Relaxed crystal structures

CdZnSn2O6 (R3), relaxed in r2SCAN:
{"group": "R3", "cell": {"a": 5.4, "c": 14.086}, "sites": [["Zn", "3a", 0, 0, 0.286], ["Cd", "3a", 0, 0, 0.7716], ["Sn", "3a", 0, 0, -0.0024], ["Sn", "3a", 0, 0, 0.5021], ["O", "9b", 0.0685, 0.3563, 0.0696], ["O", "9b", 0.6529, 0.9664, 0.5735]]}

CdZnGe2O6 (R-3), relaxed in r2SCAN:
{"group": "R-3", "cell": {"a": 5.04, "c": 28.893}, "sites": [["Cd", "6c", 0, 0, 0.1835], ["Zn", "6c", 0, 0, 0.3161], ["Ge", "6c", 0, 0, 0.0752], ["Ge", "6c", 0, 0, 0.417], ["O", "18f", 0.6778, 0.9495, 0.1164], ["O", "18f", 0.3196, 0.027, 0.3764]]}

CdZn2Sn3O9 (P3c1), relaxed in r2SCAN:
{"group": "P3c1", "cell": {"a": 5.358, "c": 14.061}, "sites": [["Cd", "2a", 0, 0, 0.274], ["Zn", "2b", "1/3", "2/3", 0.9482], ["Zn", "2c", "2/3", "1/3", 0.6208], ["Sn", "2a", 0, 0, 0.0019], ["Sn", "2b", "1/3", "2/3", 0.665], ["Sn", "2c", "2/3", "1/3", 0.3386], ["O", "6d", 0.0345, 0.3503, 0.073], ["O", "6d", 0.403, 0.0229, 0.7382], ["O", "6d", 0.6999, 0.6853, 0.4085]]}

CdZnSn2O6 (R-3), relaxed in r2SCAN:
{"group": "R-3", "cell": {"a": 5.39, "c": 29.118}, "sites": [["Cd", "6c", 0, 0, 0.1827], ["Zn", "6c", 0, 0, 0.3164], ["Sn", "6c", 0, 0, 0.0726], ["Sn", "6c", 0, 0, 0.42], ["O", "18f", 0.6886, 0.9684, 0.1196], ["O", "18f", 0.3094, 0.0071, 0.3743]]}

CdZnSn2O6 (R3), relaxed in r2SCAN:
{"group": "R3", "cell": {"a": 5.399, "c": 14.437}, "sites": [["Cd", "3a", 0, 0, 0.365], ["Zn", "3a", 0, 0, 0.6314], ["Sn", "3a", 0, 0, 0.1487], ["Sn", "3a", 0, 0, 0.8446], ["O", "9b", 0.3111, 0.0015, 0.2398], ["O", "9b", 0.6911, 0.9609, 0.7481]]}

CdZnGe2O6 (C2/c), relaxed in r2SCAN:
{"group": "C2/c", "cell": {"a": 9.997, "b": 9.187, "c": 5.339, "beta": 103.77}, "sites": [["Cd", "4e", 0, 0.2857, 0.25], ["Zn", "4e", 0, 0.9065, 0.25], ["Ge", "8f", 0.2921, 0.0935, 0.2132], ["O", "8f", 0.1133, 0.0847, 0.1277], ["O", "8f", 0.3711, 0.2496, 0.3536], ["O", "8f", 0.3575, 0.0509, 0.937]]}

CdZnSn2O6 (Ibca), relaxed in r2SCAN:
{"group": "Ibca", "cell": {"a": 9.838, "b": 9.934, "c": 10.156}, "sites": [["Sn", "8b", 0.25, 0.25, 0.25], ["Sn", "8c", 0.4639, 0, 0.25], ["Cd", "8d", 0.25, 0.4661, 0], ["Zn", "8e", 0, 0.25, 0.4669], ["O", "16f", 0.3964, 0.1568, 0.3772], ["O", "16f", 0.3871, 0.3851, 0.1677], ["O", "16f", 0.1551, 0.3779, 0.3783]]}

CdZnSn2O6 (Pmc21), relaxed in r2SCAN:
{"group": "Pmc2_1", "cell": {"a": 7.866, "b": 5.394, "c": 5.458}, "sites": [["Cd", "2a", 0, 0.7296, 0.045], ["Zn", "2b", 0.5, 0.7301, 0.9756], ["Sn", "4c", 0.2543, 0.244, -0.0045], ["O", "2a", 0, 0.866, 0.4477], ["O", "2b", 0.5, 0.6297, 0.5844], ["O", "4c", 0.1908, 0.443, 0.2984], ["O", "4c", 0.3184, 0.0844, 0.6636]]}

CdZnSn2O6 (P-1), relaxed in HSEsol:
{"group": "P-1", "cell": {"a": 5.375, "b": 5.375, "c": 9.912, "alpha": 79.74, "beta": 82.12, "gamma": 60.61}, "sites": [["Cd", "2i", 0.1746, 0.1819, 0.4486], ["Zn", "2i", 0.2297, 0.2798, 0.0774], ["Sn", "2i", 0.1371, 0.0812, 0.7698], ["Sn", "2i", 0.4782, 0.4263, 0.7432], ["O", "2i", 0.1527, 0.3731, 0.8769], ["O", "2i", 0.1591, 0.5948, 0.3605], ["O", "2i", 0.189, 0.7991, 0.6379], ["O", "2i", 0.2201, 0.9224, 0.1379], ["O", "2i", 0.4296, 0.1627, 0.6382], ["O", "2i", 0.4505, 0.7156, 0.8624]]}

CdZnSn2O6 (P-1), relaxed in r2SCAN:
{"group": "P-1", "cell": {"a": 5.424, "b": 5.425, "c": 9.993, "alpha": 79.61, "beta": 82.08, "gamma": 60.6}, "sites": [["Cd", "2i", 0.1746, 0.1817, 0.4486], ["Zn", "2i", 0.2306, 0.2799, 0.0773], ["Sn", "2i", 0.1371, 0.0806, 0.7704], ["Sn", "2i", 0.4783, 0.4259, 0.7437], ["O", "2i", 0.1518, 0.3734, 0.8773], ["O", "2i", 0.1592, 0.5955, 0.3604], ["O", "2i", 0.1901, 0.7994, 0.6378], ["O", "2i", 0.2199, 0.9236, 0.1368], ["O", "2i", 0.4291, 0.1633, 0.6386], ["O", "2i", 0.4505, 0.7143, 0.8636]]}
